Computed properties of NaAgCdSiTe4 (I-4)

NaAgCdSiTe4 was modelled from Na2ZnSiSe4 (I-4; itself a constructed crystal) by replacing Se by Te, then replacing 50% of the Na by Ag in an ordered pattern, then replacing Zn by Cd.

Our DFT code relaxed the cell in HSE06, with our DFT code's soft PAW datasets, plane waves to 420 eV, Gaussian smearing of 0.02 eV, and energies, forces and stresses corrected to twice the k-points along each axis by r2SCAN's change. A copy was also relaxed with r2SCAN (our DFT code) and the machine-learned potential PET-OMat-S.

Computing times, on virtual CPUs of a shared Intel Xeon server
Method | k-points | One run
HSE06 (our DFT code) | 3×3×3 | 2.8 min on 2 CPUs
r2SCAN (our DFT code) | 5×5×5 | 3.6 min on 2 CPUs
rSCAN (VASP) | 5×5×5 | not given
TASK (GPAW) | 5×5×5 | not given
HISS (our DFT code) | 3×3×3 | 2.2 min on 2 CPUs
PET-OMat-S | n/a | under 1 s on 1 CPU
One run is the wall time to compute the 8-atom cell from scratch, at fixed geometry with those k-points, plus any analysis of its bands, orbitals and charges, which differs between methods. Semilocal runs correct the energies, forces and stresses of HSE06 (our DFT code) and HISS (our DFT code) for a coarse k-mesh, and a single run's time leaves them out.

Spin-orbit coupling is left out of the properties listed below, though the crystal holds Te.

data_NaAgCdSiTe4
_symmetry_space_group_name_H-M 'I-4'
_symmetry_Int_Tables_number 82
_cell_length_a 6.831
_cell_length_b 6.831
_cell_length_c 11.467
_cell_angle_alpha 90
_cell_angle_beta 90
_cell_angle_gamma 90
loop_
_atom_site_label
_atom_site_fract_x
_atom_site_fract_y
_atom_site_fract_z
Ag1 0 0 0
Na1 0.5 0 0.25
Si1 0 0.5 0.25
Cd1 0 0 0.5
Te1 0.2167 0.2866 0.3732

Na has 4 Te at 3.09 Å; Cd has 4 Te at 2.85 Å; Si has 4 Te at 2.51 Å.

Property | HSE06 | r2SCAN | PET-OMat-S
Band gap (eV) | 1.96 | 1.53 | n/a
Formation energy (eV/atom) | −0.457 | −0.430 | −0.355
Volume per atom (Å³) | 33.44 | 33.28 | 34.19
Bulk modulus (GPa) | n/a | n/a | 29
Harmonic-mean electron mass (m_e) | n/a | 0.155 | n/a
Highest TO phonon at Γ (cm⁻¹) | 358 | 348 | 333

LDA in the program GPAW disagrees on the band gap, giving 0.86 eV. Local-orbital LDA in the program CP2K disagrees on the band gap, giving 0.91 eV.

At 0 K, HSE06 finds no imaginary vibration at the zone centre, though PBEsol in our DFT code finds almost no stiffness against one strain.